Relaxed structures: Fm-3m CdF2(110) on Fd-3m La2Hf2O7(110)

4 cells of CdF2(110) on 1 of La2Hf2O7(110), with [1-10] along [1-10]; the film is strained by −0.2% and −0.2% in the plane and +0.4% along its normal. The learned potential PET-MAD placed the film on the substrate, for up to three pairs of terminations. DFT then relaxed up to 6 Å on each side of the interface, with the rest of the substrate held and the rest of the film rigid, and the same atoms of each slab alone.

The interface (40 Cd, 80 F, 20 Hf, 20 La and 70 O atoms), relaxed in r2SCAN+rVV10:
230
Lattice="7.5917 0 0 0 10.7363 0 0 0 51.2" pbc="T T F"
O 1.687 8.109 6.532
O 5.905 8.106 6.537
La 3.79 9.571 6.742
Hf 7.59 9.229 6.876
O 1.476 0.012 7.093
O 6.118 0.011 7.091
O 3.797 0.723 8.37
La 1.924 6.697 8.504
La 5.668 6.697 8.502
O 0 2.124 8.623
O 3.796 5.185 8.613
O 0.001 5.505 8.641
O 3.793 8.301 8.559
Hf 1.805 1.203 8.694
Hf 5.788 1.2 8.693
O 0.002 8.545 8.688
O 2.256 2.701 10.058
O 5.335 2.703 10.055
O 1.581 10.7 10.195
O 6.01 10.699 10.197
La 7.59 4.045 10.358
Hf 3.795 4.097 10.384
Hf 0 9.323 10.585
La 3.795 9.255 10.6
O 2.236 5.364 10.881
O 5.355 5.362 10.883
O 1.579 8.074 10.871
O 6.014 8.072 10.869
O 3.796 0 12.405
La 1.898 1.342 12.405
La 5.694 1.342 12.405
O 0 2.684 12.405
O 3.796 3.165 12.405
O 0 5.849 12.405
Hf 1.898 6.71 12.405
Hf 5.694 6.71 12.405
O 3.796 7.572 12.405
O 0 10.256 12.405
O 2.238 5.368 13.963
O 5.354 5.368 13.963
O 1.558 8.052 13.963
O 6.034 8.052 13.963
La 0 4.026 14.303
Hf 3.796 4.026 14.303
Hf 0 9.394 14.303
La 3.796 9.394 14.303
O 1.558 0 14.642
O 6.034 0 14.642
O 2.238 2.684 14.642
O 5.354 2.684 14.642
O 3.796 0.481 16.2
Hf 1.898 1.342 16.2
Hf 5.694 1.342 16.2
O 0 2.203 16.2
O 3.796 4.887 16.2
O 0 5.368 16.2
La 1.898 6.71 16.2
La 5.694 6.71 16.2
O 3.796 8.052 16.2
O 0 8.533 16.2
O 1.558 0 17.758
O 6.034 0 17.758
O 2.238 2.684 17.758
O 5.354 2.684 17.758
La 0 4.026 18.098
Hf 3.796 4.026 18.098
Hf 0 9.394 18.098
La 3.796 9.394 18.098
O 2.238 5.368 18.438
O 5.354 5.368 18.438
O 1.558 8.052 18.438
O 6.034 8.052 18.438
O 0 5.888 19.93
O 3.796 0.041 19.956
La 1.916 1.406 19.953
La 5.677 1.405 19.951
O 0 2.721 20.044
O 3.796 3.17 20.034
Hf 1.887 6.668 19.988
Hf 5.706 6.668 19.988
O 3.796 7.577 20.006
O 0 10.28 19.99
O 2.21 5.316 21.506
O 5.382 5.316 21.506
O 1.534 8.019 21.564
O 6.058 8.019 21.565
Hf 0 9.334 21.837
La 3.797 9.313 21.795
Hf 3.796 4.11 22.046
La 0 3.977 22.118
O 1.618 10.707 22.139
O 5.975 10.708 22.139
O 2.277 2.711 22.431
O 5.316 2.713 22.434
Hf 1.837 1.164 23.664
Hf 5.757 1.164 23.665
O 0.001 2.012 23.73
O 0 5.517 23.741
O 3.796 8.2 23.738
O 3.797 0.551 23.843
O 3.795 5.215 23.755
La 1.925 6.721 23.774
La 5.663 6.716 23.777
O 0.003 8.911 23.82
O 1.583 0.166 25.475
O 6.012 0.165 25.475
La 3.797 9.528 25.66
O 1.698 8.082 25.786
O 5.898 8.081 25.785
Hf 0.002 9.332 25.798
F 3.799 2.663 27.26
F 0.003 2.66 27.395
F 3.799 5.578 27.39
Cd 1.86 1.414 27.453
Cd 5.737 1.414 27.454
F 0.003 5.567 27.46
F 0.003 10.67 27.548
F 3.799 0.122 27.647
Cd 1.897 6.834 27.615
Cd 5.701 6.834 27.615
F 3.798 8.227 27.704
F 0.002 8.261 27.698
Cd 0.004 4.122 29.246
Cd 3.8 4.103 29.186
F 1.92 2.786 29.301
F 5.679 2.785 29.301
F 1.879 0.127 29.438
F 5.719 0.125 29.438
F 1.922 5.44 29.389
F 5.678 5.441 29.388
F 1.898 8.161 29.52
F 5.7 8.163 29.52
Cd 0.004 9.517 29.582
Cd 3.799 9.519 29.559
F 0.003 2.824 31.233
F 3.8 2.824 31.246
F 3.799 0.155 31.345
Cd 1.906 1.506 31.296
Cd 5.692 1.506 31.296
F 0.003 5.451 31.271
F 3.799 5.453 31.287
Cd 1.908 6.771 31.33
Cd 5.69 6.771 31.33
F 0.004 0.164 31.366
F 0.003 8.132 31.379
F 3.799 8.146 31.372
F 1.901 0.112 33.21
F 5.697 0.112 33.21
F 1.901 2.797 33.21
F 5.697 2.797 33.21
Cd 0.003 4.138 33.21
Cd 3.799 4.138 33.21
F 1.901 5.481 33.21
F 5.697 5.481 33.21
F 1.901 8.165 33.21
F 5.697 8.165 33.21
Cd 0.003 9.507 33.21
Cd 3.799 9.507 33.21
F 0.003 0.112 35.118
F 3.799 0.112 35.118
Cd 1.901 1.454 35.118
Cd 5.697 1.454 35.118
F 0.003 2.797 35.118
F 3.799 2.797 35.118
F 0.003 5.481 35.118
F 3.799 5.481 35.118
Cd 1.901 6.823 35.118
Cd 5.697 6.823 35.118
F 0.003 8.165 35.118
F 3.799 8.165 35.118
F 1.901 0.112 37.026
F 5.697 0.112 37.026
F 1.901 2.797 37.026
F 5.697 2.797 37.026
Cd 0.003 4.138 37.026
Cd 3.799 4.138 37.026
F 1.901 5.481 37.026
F 5.697 5.481 37.026
F 1.901 8.165 37.026
F 5.697 8.165 37.026
Cd 0.003 9.507 37.026
Cd 3.799 9.507 37.026
F 0.003 0.112 38.935
F 3.799 0.112 38.935
Cd 1.901 1.454 38.935
Cd 5.697 1.454 38.935
F 0.003 2.797 38.935
F 3.799 2.797 38.935
F 0.003 5.481 38.935
F 3.799 5.481 38.935
Cd 1.901 6.823 38.935
Cd 5.697 6.823 38.935
F 0.003 8.165 38.935
F 3.799 8.165 38.935
F 1.895 0.117 40.839
F 5.691 0.117 40.839
F 1.896 2.788 40.84
F 5.692 2.788 40.84
Cd 3.795 4.136 40.804
Cd 7.59 4.136 40.804
F 1.895 5.485 40.839
F 5.691 5.485 40.839
F 1.896 8.157 40.84
F 5.692 8.157 40.84
Cd 3.795 9.504 40.804
Cd 7.59 9.504 40.804
F 3.794 0.131 42.693
F 7.589 0.131 42.693
F 3.795 2.775 42.696
F 7.59 2.775 42.696
F 3.794 5.499 42.693
F 7.589 5.499 42.693
F 3.795 8.143 42.696
F 7.59 8.143 42.696
Cd 1.897 1.453 42.826
Cd 5.693 1.453 42.826
Cd 1.897 6.822 42.826
Cd 5.693 6.822 42.826
Cd 0.005 4.138 44.487
Cd 3.801 4.138 44.487
Cd 0.005 9.506 44.487
Cd 3.801 9.506 44.487
F 1.9 0.043 44.683
F 5.696 0.043 44.683
F 1.906 2.866 44.677
F 5.702 2.866 44.677
F 1.9 5.412 44.683
F 5.696 5.412 44.683
F 1.906 8.234 44.677
F 5.702 8.234 44.677

The strained slab of Fm-3m CdF2(110) alone (40 Cd and 80 F atoms), relaxed in r2SCAN+rVV10:
120
Lattice="7.5917 0 0 0 10.7363 0 0 0 30.24" pbc="T T F"
F 0.006 0.184 6.528
F 3.801 0.184 6.529
F 0.004 2.733 6.526
F 3.8 2.732 6.529
F 0.007 5.552 6.528
F 3.802 5.553 6.528
F 0.005 8.101 6.528
F 3.802 8.101 6.527
Cd 1.902 1.458 6.711
Cd 5.699 1.458 6.709
Cd 1.904 6.827 6.711
Cd 5.7 6.826 6.709
Cd 0.005 4.142 8.381
Cd 3.801 4.143 8.381
Cd 0.005 9.51 8.381
Cd 3.801 9.51 8.381
F 1.904 0.096 8.494
F 5.699 0.096 8.493
F 1.904 2.821 8.494
F 5.698 2.82 8.493
F 1.903 5.463 8.494
F 5.7 5.464 8.492
F 1.903 8.189 8.494
F 5.699 8.188 8.493
F 0.006 0.112 10.348
F 3.801 0.111 10.348
F 0.005 2.804 10.348
F 3.801 2.805 10.348
F 0.006 5.48 10.347
F 3.801 5.48 10.348
F 0.005 8.172 10.348
F 3.801 8.172 10.348
Cd 1.904 1.458 10.386
Cd 5.699 1.458 10.386
Cd 1.903 6.826 10.385
Cd 5.699 6.826 10.385
F 1.903 0.116 12.255
F 5.699 0.116 12.255
F 1.903 2.8 12.255
F 5.699 2.8 12.255
Cd 0.005 4.142 12.255
Cd 3.801 4.142 12.255
F 1.903 5.484 12.255
F 5.699 5.484 12.255
F 1.903 8.168 12.255
F 5.699 8.168 12.255
Cd 0.005 9.51 12.255
Cd 3.801 9.51 12.255
F 0.005 0.116 14.164
F 3.801 0.116 14.164
Cd 1.903 1.458 14.164
Cd 5.699 1.458 14.164
F 0.005 2.8 14.164
F 3.801 2.8 14.164
F 0.005 5.484 14.164
F 3.801 5.484 14.164
Cd 1.903 6.826 14.164
Cd 5.699 6.826 14.164
F 0.005 8.168 14.164
F 3.801 8.168 14.164
F 1.903 0.116 16.072
F 5.699 0.116 16.072
F 1.903 2.8 16.072
F 5.699 2.8 16.072
Cd 0.005 4.142 16.072
Cd 3.801 4.142 16.072
F 1.903 5.484 16.072
F 5.699 5.484 16.072
F 1.903 8.168 16.072
F 5.699 8.168 16.072
Cd 0.005 9.51 16.072
Cd 3.801 9.51 16.072
F 0.005 0.116 17.98
F 3.801 0.116 17.98
Cd 1.903 1.458 17.98
Cd 5.699 1.458 17.98
F 0.005 2.8 17.98
F 3.801 2.8 17.98
F 0.005 5.484 17.98
F 3.801 5.484 17.98
Cd 1.903 6.826 17.98
Cd 5.699 6.826 17.98
F 0.005 8.168 17.98
F 3.801 8.168 17.98
Cd 0.001 4.14 19.85
Cd 3.796 4.14 19.85
Cd 0.001 9.508 19.85
Cd 3.796 9.508 19.85
F 1.897 0.12 19.884
F 5.693 0.12 19.884
F 1.898 2.792 19.885
F 5.694 2.792 19.885
F 1.897 5.488 19.884
F 5.693 5.488 19.884
F 1.898 8.16 19.885
F 5.694 8.16 19.885
F 0 0.134 21.739
F 3.796 0.134 21.739
F 0 2.778 21.742
F 3.796 2.778 21.742
F 0 5.502 21.739
F 3.796 5.502 21.739
F 0 8.147 21.742
F 3.796 8.147 21.742
Cd 1.899 1.457 21.872
Cd 5.695 1.457 21.872
Cd 1.899 6.825 21.872
Cd 5.695 6.825 21.872
Cd 0.007 4.142 23.532
Cd 3.803 4.142 23.532
Cd 0.007 9.51 23.532
Cd 3.803 9.51 23.532
F 1.902 0.047 23.729
F 5.698 0.047 23.729
F 1.908 2.869 23.723
F 5.704 2.869 23.723
F 1.902 5.415 23.729
F 5.698 5.415 23.729
F 1.908 8.237 23.723
F 5.704 8.237 23.723
